Relaxed crystal structures

SrIn4 (I4/mmm), relaxed in r2SCAN+rVV10:
{"group": "I4/mmm", "cell": {"a": 4.868, "c": 12.068}, "sites": [["Sr", "2a", 0, 0, 0], ["In", "4d", 0, 0.5, 0.25], ["In", "4e", 0, 0, 0.3858]]}

SrIn (Fdd2), relaxed in r2SCAN+rVV10:
{"group": "Fdd2", "cell": {"a": 10.032, "b": 25.83, "c": 8.335}, "sites": [["Sr", "16b", 0.1, 0.0702, 0], ["Sr", "16b", 0.1042, 0.3271, 0.7653], ["In", "16b", 0.1192, 0.213, 0.9608], ["In", "16b", 0.1249, 0.465, 0.8028]]}

SrN2 (I4/mmm), relaxed in r2SCAN+rVV10:
{"group": "I4/mmm", "cell": {"a": 3.808, "c": 6.285}, "sites": [["Sr", "2a", 0, 0, 0], ["N", "4e", 0, 0, 0.3999]]}

SrIn6 (P4/nbm), relaxed in r2SCAN+rVV10:
{"group": "P4/nbm", "origin": 2, "cell": {"a": 6.685, "c": 8.672}, "sites": [["Sr", "2c", 0.75, 0.25, 0], ["In", "4g", 0.25, 0.25, 0.1628], ["In", "8m", 0.0721, 0.9279, 0.3541]]}

Sr3In11 (Immm), relaxed in r2SCAN+rVV10:
{"group": "Immm", "cell": {"a": 4.867, "b": 11.26, "c": 14.232}, "sites": [["Sr", "2a", 0, 0, 0], ["Sr", "4i", 0, 0, 0.3133], ["In", "2d", 0.5, 0, 0.5], ["In", "4h", 0, 0.199, 0.5], ["In", "8l", 0, 0.2758, 0.1474], ["In", "8l", 0, 0.3738, 0.3413]]}

Sr7In3N2 (Cmmm), relaxed in r2SCAN+rVV10:
{"group": "Cmmm", "cell": {"a": 5.196, "b": 26.079, "c": 5.223}, "sites": [["Sr", "2a", 0, 0, 0], ["Sr", "4i", 0, 0.1982, 0], ["Sr", "4i", 0, 0.3979, 0], ["Sr", "4j", 0, 0.1009, 0.5], ["In", "2c", 0.5, 0, 0.5], ["In", "4j", 0, 0.2881, 0.5], ["N", "4i", 0, 0.1036, 0]]}

Sr4In2N (I41/amd), relaxed in r2SCAN+rVV10:
{"group": "I4_1/amd", "origin": 2, "cell": {"a": 5.213, "c": 30.484}, "sites": [["Sr", "8e", 0, 0.25, 0.1255], ["Sr", "8e", 0, 0.25, 0.7928], ["In", "8e", 0, 0.25, 0.2836], ["N", "4a", 0, 0.75, 0.125]]}

SrIn2 (P63/mmc), relaxed in r2SCAN+rVV10:
{"group": "P6_3/mmc", "cell": {"a": 5.011, "c": 8.054}, "sites": [["Sr", "2b", 0, 0, 0.25], ["In", "4f", "1/3", "2/3", 0.0469]]}

SrCd2 (P6/mmm), relaxed in r2SCAN+rVV10:
{"group": "P6/mmm", "cell": {"a": 5.019, "c": 3.967}, "sites": [["Sr", "1a", 0, 0, 0], ["Cd", "2d", "1/3", "2/3", 0.5]]}

InN (P63mc), relaxed in r2SCAN+rVV10:
{"group": "P6_3mc", "cell": {"a": 3.538, "c": 5.705}, "sites": [["In", "2b", "1/3", "2/3", 0], ["N", "2b", "1/3", "2/3", 0.3794]]}
